Relaxed surfaces of RhCoGa2 (Fm-3m)

Miller indices refer to the conventional cell with roughly a = 5.8 Å. A slab's termination, or an adsorbate's site, needn't be the most stable one. Unless it was free, the lattice is the bulk crystal's, which may come from another functional.

A (110) slab (6 Co, 12 Ga and 6 Rh atoms), relaxed in PBEsol:
24
Lattice="4.1443 0 0 0 5.84 0 0 0 24.7008" pbc="T T F"
Ga 0 1.407 6.995
Ga 0 4.433 6.995
Rh 2.072 2.92 7.247
Co 2.072 0 7.331
Ga 2.072 1.467 9.23
Ga 2.072 4.373 9.23
Rh 0 0 9.304
Co 0 2.92 9.303
Co 2.072 0 11.331
Ga 0 1.464 11.314
Rh 2.072 2.92 11.322
Ga 0 4.376 11.314
Rh 0 0 13.379
Ga 2.072 1.456 13.387
Co 0 2.92 13.37
Ga 2.072 4.384 13.387
Co 2.072 0 15.397
Rh 2.072 2.92 15.397
Ga 0 1.453 15.471
Ga 0 4.387 15.471
Co 0 2.92 17.37
Rh 0 0 17.454
Ga 2.072 1.513 17.706
Ga 2.072 4.327 17.706

A (331) slab (16 Co, 32 Ga and 16 Rh atoms), relaxed in PBEsol:
64
Lattice="4.1443 0 0 0 18.0035 0 0 0 26.4391" pbc="T T F"
Ga 0 0.096 7.428
Co 2.072 16.791 7.486
Rh 2.072 1.531 8.009
Ga 0 3.023 8.09
Ga 0 5.715 8.732
Ga 2.072 14.685 8.737
Co 2.072 4.297 8.762
Rh 0 16.129 9.154
Rh 2.072 7.092 9.339
Ga 0 8.581 9.401
Ga 2.072 17.606 9.609
Co 0 1.012 9.95
Ga 0 11.277 9.914
Co 2.072 9.877 10.013
Ga 2.072 2.428 10.274
Rh 2.072 12.707 10.418
Rh 0 3.836 10.667
Ga 0 14.115 10.661
Ga 2.072 5.26 10.969
Co 2.072 15.575 11.149
Co 0 6.645 11.359
Ga 0 17.016 11.465
Ga 2.072 8.05 11.61
Rh 2.072 0.464 11.912
Rh 0 9.452 11.949
Ga 0 1.889 12.214
Ga 2.072 10.874 12.185
Co 0 12.279 12.491
Co 2.072 3.332 12.624
Ga 2.072 13.657 12.752
Ga 0 4.782 12.963
Rh 0 15.09 13.093
Rh 2.072 6.191 13.346
Ga 2.072 16.499 13.475
Ga 0 7.624 13.686
Co 0 17.949 13.815
Co 2.072 9.002 13.947
Ga 2.072 1.388 14.225
Ga 0 10.406 14.253
Rh 0 2.813 14.526
Rh 2.072 11.829 14.489
Ga 0 13.23 14.829
Ga 2.072 4.264 14.973
Co 2.072 14.636 15.08
Co 0 5.706 15.289
Ga 0 16.021 15.469
Ga 2.072 7.165 15.777
Rh 2.072 17.444 15.772
Rh 0 8.573 16.02
Ga 0 0.849 16.164
Co 0 11.403 16.425
Co 2.072 2.265 16.489
Ga 2.072 10.004 16.525
Ga 0 3.675 16.83
Ga 2.072 12.699 17.037
Rh 0 14.189 17.099
Rh 2.072 5.152 17.284
Ga 0 6.596 17.701
Ga 2.072 15.566 17.706
Co 0 16.984 17.677
Ga 2.072 0.254 18.349
Rh 0 1.746 18.43
Ga 2.072 3.18 19.011
Co 0 4.489 18.953

A (210) slab (8 Co, 16 Ga and 8 Rh atoms), relaxed in PBEsol:
32
Lattice="5.861 0 0 2.9305 6.534 0 0 0 24.8169" pbc="T T F"
Ga 4.367 0.419 7.338
Rh 5.832 5.127 8.025
Co 2.92 5.194 8.079
Ga 1.538 3.224 8.272
Ga 4.289 3.215 8.303
Rh 5.873 1.398 9.072
Co 2.943 1.351 9.158
Ga 4.382 5.97 9.775
Ga 7.325 5.874 9.856
Rh 2.945 3.909 10.493
Co 5.856 3.908 10.494
Ga 4.415 1.946 11.046
Ga 1.463 1.967 11.058
Rh 2.927 0.013 11.781
Co 2.929 6.527 11.769
Ga 7.314 4.547 12.415
Ga 4.408 4.56 12.402
Co 2.932 2.579 13.048
Rh 5.865 2.56 13.036
Ga 1.467 0.606 13.759
Ga 4.377 0.626 13.771
Rh 2.916 5.197 14.324
Co 5.866 5.198 14.323
Ga 1.479 3.137 15.042
Ga 4.397 3.233 14.96
Rh 2.919 1.174 15.745
Co 5.849 1.221 15.659
Ga 4.323 5.882 16.545
Ga 7.432 5.892 16.513
Co 2.941 3.912 16.738
Rh 5.89 3.979 16.792
Ga 4.424 2.153 17.479

A (111) slab (8 Co, 16 Ga and 8 Rh atoms), relaxed in PBEsol:
32
Lattice="4.1443 0 0 0 7.1611 0 0 0 27.8591" pbc="T T F"
Co 0 2.371 7.532
Ga 2.072 3.603 7.82
Ga 0 7.139 7.969
Rh 2.072 1.189 8.879
Rh 0 4.758 8.856
Ga 2.072 5.945 9.582
Ga 0 2.371 9.813
Co 2.072 3.573 10.627
Co 0 7.117 10.59
Ga 2.072 1.161 11.363
Ga 0 4.755 11.356
Rh 2.072 5.95 12.239
Rh 0 2.348 12.297
Ga 2.072 3.562 13.064
Ga 0 7.121 13.09
Co 2.072 1.162 13.939
Co 0 4.748 13.921
Ga 0 2.348 14.795
Ga 2.072 5.95 14.769
Rh 2.072 3.563 15.562
Rh 0 7.121 15.62
Ga 2.072 1.155 16.504
Ga 0 4.749 16.495
Co 0 2.337 17.232
Co 2.072 5.954 17.269
Ga 2.072 3.54 18.046
Ga 0 7.126 18.277
Rh 2.072 1.153 19.003
Rh 0 4.721 18.98
Ga 2.072 5.932 19.89
Ga 0 2.307 20.038
Co 2.072 3.539 20.327
